Relaxed structures: P63/mmc Ti3Al(0001) on Pm-3m RuAl(100)

3 cells of Ti3Al(0001) on 10 of RuAl(100), with [11-20] along [010]; the film is strained by +3.8% and −0.1% in the plane and −0.9% along its normal. The learned potential PET-MAD placed the film on the substrate, for up to three pairs of terminations. DFT then relaxed up to 6 Å on each side of the interface, with the rest of the substrate held and the rest of the film rigid, and the same atoms of each slab alone.

The interface (55 Al, 40 Ru and 45 Ti atoms), relaxed in r2SCAN+rVV10:
140
Lattice="-5.9573 0 0 -2.9786 -14.8932 0 0 0 34.56" pbc="T T F"
Al -7.446 -13.403 6.671
Al -4.467 -13.403 6.671
Al -7.446 -10.424 6.671
Al -4.467 -10.424 6.671
Al -7.446 -7.445 6.671
Al -4.467 -7.445 6.671
Al -4.467 -4.467 6.671
Al -1.488 -4.467 6.671
Al -4.467 -1.488 6.671
Al -1.488 -1.488 6.671
Ru -5.957 -11.916 7.937
Ru -2.978 -11.916 7.937
Ru -5.957 -8.938 7.937
Ru -2.978 -8.938 7.937
Ru -5.957 -5.959 7.937
Ru -2.978 -5.959 7.937
Ru -5.957 -2.98 7.937
Ru -2.978 -2.98 7.937
Ru -5.957 -0.002 7.937
Ru -2.978 -0.002 7.937
Al -7.445 -13.404 9.494
Al -4.467 -13.404 9.494
Al -7.445 -10.426 9.494
Al -4.467 -10.426 9.494
Al -7.445 -7.447 9.494
Al -4.467 -7.447 9.494
Al -4.467 -4.468 9.494
Al -1.488 -4.468 9.494
Al -4.467 -1.49 9.494
Al -1.488 -1.49 9.494
Ru -5.957 -11.915 10.943
Ru -2.978 -11.915 10.943
Ru -5.957 -8.936 10.943
Ru -2.978 -8.936 10.943
Ru -5.957 -5.958 10.943
Ru -2.978 -5.958 10.943
Ru -5.957 -2.979 10.943
Ru -2.978 -2.979 10.943
Ru -2.978 0 10.943
Ru 0 0 10.943
Al -7.444 -13.412 12.411
Al -4.463 -13.407 12.412
Al -7.445 -10.41 12.435
Al -4.462 -10.413 12.439
Al -7.443 -7.444 12.435
Al -4.471 -7.445 12.438
Al -4.472 -4.466 12.442
Al -1.489 -4.468 12.438
Al -4.466 -1.503 12.446
Al -1.49 -1.498 12.441
Ru -8.933 -14.88 13.925
Ru -5.949 -14.869 13.925
Ru -5.953 -11.933 13.905
Ru -2.962 -11.937 13.907
Ru -5.954 -8.918 13.949
Ru -2.982 -5.957 13.943
Ru -2.971 -8.912 13.953
Ru -5.966 -5.955 13.955
Ru -5.968 -2.995 13.959
Ru -2.977 -2.997 13.961
Al -7.445 -10.461 15.331
Al -4.442 -10.476 15.309
Al -4.461 -1.427 15.337
Al -7.428 -13.403 15.392
Al -4.439 -13.413 15.383
Al -4.467 -7.432 15.425
Al -1.495 -7.432 15.427
Al -4.477 -4.489 15.426
Al -1.511 -4.493 15.438
Al -1.505 -1.435 15.353
Ru -5.917 -11.915 16.936
Ru -5.924 -9.06 16.911
Ru -5.985 -2.855 16.908
Ru -8.904 -14.871 16.998
Ru -5.915 -14.859 17.01
Ru -2.929 -11.93 16.955
Ru -3.001 -9.071 16.951
Ru -5.953 -5.966 17.024
Ru -3.038 -2.852 16.951
Ru -3.034 -5.971 17.076
Ti -1.567 -7.758 18.292
Ti -1.602 -4.185 18.325
Ti -7.453 -13.432 18.437
Ti -4.437 -13.343 18.358
Ti -7.23 -10.579 18.444
Ti -4.666 -3.989 18.475
Ti -1.454 -1.375 18.462
Al -4.316 -10.61 18.602
Ti -4.61 -7.976 18.572
Al -4.428 -1.282 18.612
Ti -3.282 -5.925 19.445
Al -6.129 -5.998 19.486
Ti -2.74 -9.748 20.949
Ti -8.469 -14.769 21.009
Ti -5.565 -14.809 20.954
Ti -3.738 -2.426 21.034
Al -6.996 -12.312 21.056
Ti -3.979 -12.329 21.102
Ti -5.544 -9.845 21.074
Al -0.852 -2.338 21.059
Ti -7.123 -7.528 21.231
Ti -2.131 -4.768 21.193
Al -4.17 -7.427 21.291
Ti -5.239 -4.694 21.351
Ti -8.389 -13.097 23.388
Ti -5.491 -13.094 23.389
Al -3.961 -10.653 23.389
Ti -6.94 -10.645 23.388
Ti -5.41 -8.132 23.388
Ti -2.512 -8.129 23.389
Al -6.94 -5.689 23.389
Ti -3.961 -5.681 23.388
Ti -5.491 -3.165 23.389
Ti -2.432 -3.168 23.388
Al -3.961 -0.725 23.389
Ti -0.982 -0.716 23.388
Al -6.939 -12.309 25.644
Al -3.961 -7.344 25.644
Al -0.982 -2.38 25.644
Ti -8.386 -14.834 25.704
Ti -5.493 -14.834 25.707
Ti -3.958 -12.347 25.72
Ti -5.407 -9.87 25.704
Ti -2.514 -9.87 25.707
Ti -6.937 -7.382 25.72
Ti -5.493 -4.905 25.707
Ti -2.429 -4.905 25.704
Ti -3.958 -2.418 25.72
Ti -8.322 -13.07 27.901
Ti -5.568 -13.064 27.907
Ti -6.944 -10.719 27.897
Ti -5.344 -8.105 27.901
Ti -2.59 -8.1 27.907
Ti -3.966 -5.754 27.897
Ti -5.568 -3.135 27.907
Ti -2.365 -3.141 27.901
Ti -0.987 -0.79 27.897
Al -3.966 -10.651 28.008
Al -6.945 -5.686 28.008
Al -3.966 -0.722 28.008

The strained slab of P63/mmc Ti3Al(0001) alone (15 Al and 45 Ti atoms), relaxed in r2SCAN+rVV10:
60
Lattice="-5.9573 0 0 -2.9786 -14.8932 0 0 0 22.4" pbc="T T F"
Al -3.95 -10.644 6.585
Al -6.929 -5.68 6.586
Al -3.95 -0.715 6.586
Ti -8.32 -13.065 6.709
Ti -5.538 -13.063 6.708
Ti -6.927 -10.653 6.738
Ti -5.342 -8.1 6.709
Ti -2.559 -8.099 6.708
Ti -3.949 -5.688 6.737
Ti -5.538 -3.135 6.708
Ti -2.363 -3.136 6.709
Ti -0.97 -0.724 6.738
Ti -8.366 -14.829 8.873
Ti -5.49 -14.828 8.873
Ti -3.95 -12.356 8.866
Al -6.929 -12.301 8.947
Ti -5.388 -9.865 8.873
Ti -2.512 -9.864 8.873
Ti -6.929 -7.392 8.866
Al -3.95 -7.337 8.947
Ti -5.49 -4.9 8.873
Ti -2.409 -4.9 8.873
Ti -3.95 -2.427 8.866
Al -0.971 -2.372 8.947
Ti -8.378 -13.085 11.198
Ti -5.479 -13.082 11.198
Ti -6.928 -10.633 11.198
Al -3.95 -10.642 11.198
Ti -5.399 -8.121 11.198
Ti -2.501 -8.118 11.198
Al -6.928 -5.678 11.198
Ti -3.95 -5.669 11.198
Ti -5.479 -3.153 11.198
Ti -2.42 -3.156 11.198
Al -3.95 -0.713 11.198
Ti -0.971 -0.705 11.198
Ti -8.375 -14.822 13.513
Ti -5.482 -14.822 13.516
Al -6.928 -12.297 13.454
Ti -3.947 -12.335 13.53
Ti -5.396 -9.858 13.513
Ti -2.503 -9.858 13.516
Ti -6.926 -7.371 13.53
Al -3.949 -7.333 13.454
Ti -5.482 -4.894 13.516
Ti -2.418 -4.894 13.513
Ti -3.947 -2.406 13.53
Al -0.971 -2.368 13.454
Ti -8.311 -13.058 15.711
Ti -5.557 -13.053 15.717
Ti -6.933 -10.707 15.707
Ti -5.333 -8.094 15.711
Ti -2.578 -8.088 15.717
Ti -3.954 -5.743 15.707
Ti -5.557 -3.124 15.717
Ti -2.354 -3.129 15.711
Ti -0.976 -0.778 15.707
Al -3.955 -10.639 15.818
Al -6.933 -5.675 15.818
Al -3.955 -0.71 15.818
